Relaxed point defects in PtRhLiO4 (P4122)

Each is one defect in a periodic cell, named by the atoms that it adds and removes. Nearby atoms may have rearranged, and its site needn't be the most stable one. Unless it was free, the lattice is the bulk crystal's, which may come from another functional.

N in place of one O atom (Li16NO63Pt16Rh16, charge +1), loosely relaxed in r2SCAN:
112
Lattice="-12.1491 0 0 0 -12.1491 0 -6.0745 -6.0745 8.5957" pbc="T T T"
Rh -9.116 -10.617 0.008
Pt -6.069 -10.615 0.016
O -7.59 -11.997 0.119
O -1.514 -11.996 0.116
O -7.588 -9.265 0.125
O -1.51 -9.273 0.106
O -7.582 -5.92 0.115
O -1.514 -5.919 0.117
O -7.582 -3.196 0.101
O -1.506 -3.196 0.106
Li -10.632 -7.6 1.068
Li -4.528 -7.61 1.071
Li -10.623 -1.555 1.079
Li -4.53 -1.535 1.07
O -12.304 -10.637 2.03
N -6.382 -10.604 1.967
O -2.877 -10.639 2.04
O -12.301 -4.559 2.03
O -8.935 -4.566 2.039
O -6.23 -4.566 2.032
O -2.877 -4.566 2.039
Pt -1.528 -12.15 2.147
O -8.962 -10.647 2.056
Rh -1.531 -9.109 2.147
Pt -7.6 -6.083 2.142
Pt -1.524 -6.073 2.148
Rh -7.606 -3.03 2.141
Rh -1.533 -3.036 2.148
Pt -7.593 -12.154 2.159
Rh -7.589 -9.123 2.183
O -12.307 -13.662 2.267
O -9.004 -13.728 2.264
O -6.222 -13.661 2.265
O -2.881 -13.655 2.252
O -12.302 -7.586 2.263
O -6.225 -7.599 2.271
O -2.875 -7.58 2.26
O -8.999 -7.548 2.252
Li -10.628 -10.625 3.223
Li -10.608 -4.537 3.22
Li -4.531 -4.535 3.224
Li -4.5 -10.605 3.25
O -13.658 -15.025 4.189
O -7.586 -15.027 4.185
O -13.661 -12.302 4.178
O -7.589 -12.304 4.188
O -7.56 -8.976 4.214
O -13.655 -8.945 4.19
O -13.649 -6.228 4.179
O -7.593 -6.242 4.173
Pt -12.152 -13.674 4.296
Rh -9.116 -13.68 4.289
Pt -6.074 -13.678 4.301
Rh -3.037 -13.681 4.295
Rh -15.179 -7.598 4.301
Pt -12.143 -7.605 4.291
Rh -9.104 -7.632 4.283
Pt -6.065 -7.599 4.308
O -10.639 -15.023 4.407
O -4.566 -15.027 4.404
O -10.639 -12.302 4.413
O -4.564 -12.304 4.415
O -10.641 -8.967 4.396
O -4.557 -8.943 4.411
O -10.609 -6.251 4.412
O -4.563 -6.223 4.417
Li -13.687 -10.609 5.37
Li -7.6 -10.633 5.39
Li -13.669 -4.539 5.367
Li -7.614 -4.539 5.373
O -15.347 -13.657 6.336
O -11.998 -13.661 6.327
O -9.271 -13.658 6.336
O -5.922 -13.661 6.327
O -15.342 -7.579 6.343
O -11.987 -7.595 6.321
O -9.258 -7.586 6.319
O -5.915 -7.583 6.331
Rh -16.694 -15.185 6.448
Rh -10.627 -15.191 6.445
Pt -10.621 -12.151 6.445
Pt -16.698 -12.149 6.447
Rh -10.606 -9.112 6.44
Pt -10.622 -6.076 6.441
O -11.982 -16.719 6.51
O -9.267 -10.648 6.549
Rh -16.688 -9.11 6.451
Pt -16.694 -6.07 6.451
O -15.343 -16.709 6.566
O -9.276 -16.716 6.551
O -5.92 -16.71 6.565
O -15.345 -10.641 6.556
O -11.981 -10.629 6.568
O -5.919 -10.635 6.564
Li -13.69 -13.685 7.516
Li -7.615 -13.686 7.522
Li -13.682 -7.606 7.519
Li -7.601 -7.61 7.523
O -16.708 -18.067 8.481
O -10.646 -18.067 8.473
O -16.717 -15.345 8.491
O -10.641 -15.341 8.491
O -16.709 -11.995 8.477
O -10.635 -11.995 8.474
O -16.713 -9.277 8.489
O -10.64 -9.268 8.481
Rh -9.111 -16.692 8.593
Pt -6.077 -16.697 8.595
Rh -15.184 -10.619 8.594
Pt -12.145 -10.62 8.594
Rh -9.11 -10.616 8.593
Pt -6.074 -10.623 8.594

N in place of one O atom (Li16NO63Pt16Rh16, atomic moments summing to 0.9 μB), loosely relaxed in r2SCAN:
112
Lattice="-12.1491 0 0 0 -12.1491 0 -6.0745 -6.0745 8.5957" pbc="T T T"
Rh -9.113 -10.615 0.008
Pt -6.069 -10.616 0.011
Pt -0.001 -10.626 0.001
Pt -6.073 -4.55 -0.001
Rh -9.11 -4.547 0
O -7.588 -11.997 0.118
O -1.513 -12.001 0.116
O -7.585 -9.26 0.12
O -1.508 -9.274 0.105
O -7.583 -5.924 0.118
O -1.512 -5.925 0.117
O -7.581 -3.198 0.106
O -1.507 -3.2 0.103
Li -10.615 -7.601 1.079
Li -4.534 -7.618 1.068
Li -10.606 -1.555 1.089
Li -4.536 -1.533 1.07
O -12.3 -10.64 2.031
N -6.346 -10.604 1.981
O -2.879 -10.641 2.04
O -12.299 -4.565 2.029
O -8.943 -4.569 2.041
O -6.214 -4.57 2.031
O -2.874 -4.569 2.04
Pt -1.526 -12.15 2.147
O -8.956 -10.638 2.056
Rh -1.529 -9.113 2.147
Pt -7.599 -6.077 2.145
Pt -1.523 -6.077 2.148
Rh -7.604 -3.039 2.148
Rh -1.529 -3.037 2.147
Pt -7.591 -12.148 2.157
Rh -7.574 -9.125 2.176
O -8.99 -7.547 2.25
O -12.303 -13.66 2.265
O -8.992 -13.718 2.262
O -6.226 -13.661 2.266
O -2.879 -13.658 2.253
O -12.3 -7.589 2.263
O -6.218 -7.59 2.272
O -2.877 -7.583 2.256
Li -10.612 -10.618 3.221
Li -4.538 -10.606 3.226
Li -10.608 -4.538 3.221
Li -4.533 -4.535 3.221
O -13.659 -15.024 4.188
O -7.583 -15.03 4.192
O -13.661 -12.299 4.178
O -7.589 -12.302 4.186
O -7.567 -8.963 4.207
O -13.655 -8.949 4.191
O -13.654 -6.227 4.178
O -7.587 -6.23 4.177
Pt -12.149 -13.675 4.296
Rh -9.114 -13.683 4.293
Pt -6.077 -13.677 4.298
Rh -3.039 -13.677 4.297
Rh -15.181 -7.6 4.3
Pt -12.143 -7.602 4.293
Rh -9.107 -7.612 4.29
Pt -6.069 -7.594 4.306
O -10.642 -15.027 4.402
O -4.567 -15.026 4.405
O -10.638 -12.301 4.413
O -4.567 -12.299 4.415
O -10.638 -8.957 4.398
O -4.562 -8.944 4.409
O -10.623 -6.237 4.409
O -4.562 -6.221 4.418
Li -13.688 -10.61 5.371
Li -7.606 -10.626 5.376
Li -13.66 -4.538 5.371
Li -7.613 -4.538 5.374
O -15.347 -13.656 6.34
O -12.001 -13.662 6.326
O -9.271 -13.652 6.345
O -5.925 -13.661 6.329
O -15.343 -7.581 6.344
O -11.994 -7.588 6.323
O -9.263 -7.59 6.333
O -5.92 -7.583 6.333
Rh -16.694 -15.186 6.45
Rh -10.624 -15.19 6.442
Pt -10.625 -12.152 6.444
Pt -16.699 -12.149 6.446
Rh -10.618 -9.114 6.442
Pt -10.622 -6.075 6.438
O -11.986 -16.719 6.501
O -9.272 -16.717 6.548
Rh -16.692 -9.111 6.45
Pt -16.693 -6.072 6.451
O -15.344 -16.713 6.561
O -5.923 -16.713 6.566
O -15.347 -10.642 6.553
O -11.999 -10.636 6.563
O -9.274 -10.645 6.551
O -5.924 -10.637 6.562
Li -13.687 -13.69 7.523
Li -7.618 -13.687 7.52
Li -13.682 -7.601 7.528
Li -7.613 -7.615 7.519
O -16.709 -18.072 8.481
O -10.645 -18.071 8.471
O -16.719 -15.346 8.493
O -10.639 -15.342 8.486
O -16.711 -12 8.476
O -10.638 -12 8.475
O -16.715 -9.276 8.49
O -10.641 -9.273 8.485
Rh -9.112 -16.695 8.59
Rh -9.112 -10.622 8.593
Pt -6.072 -10.626 8.593
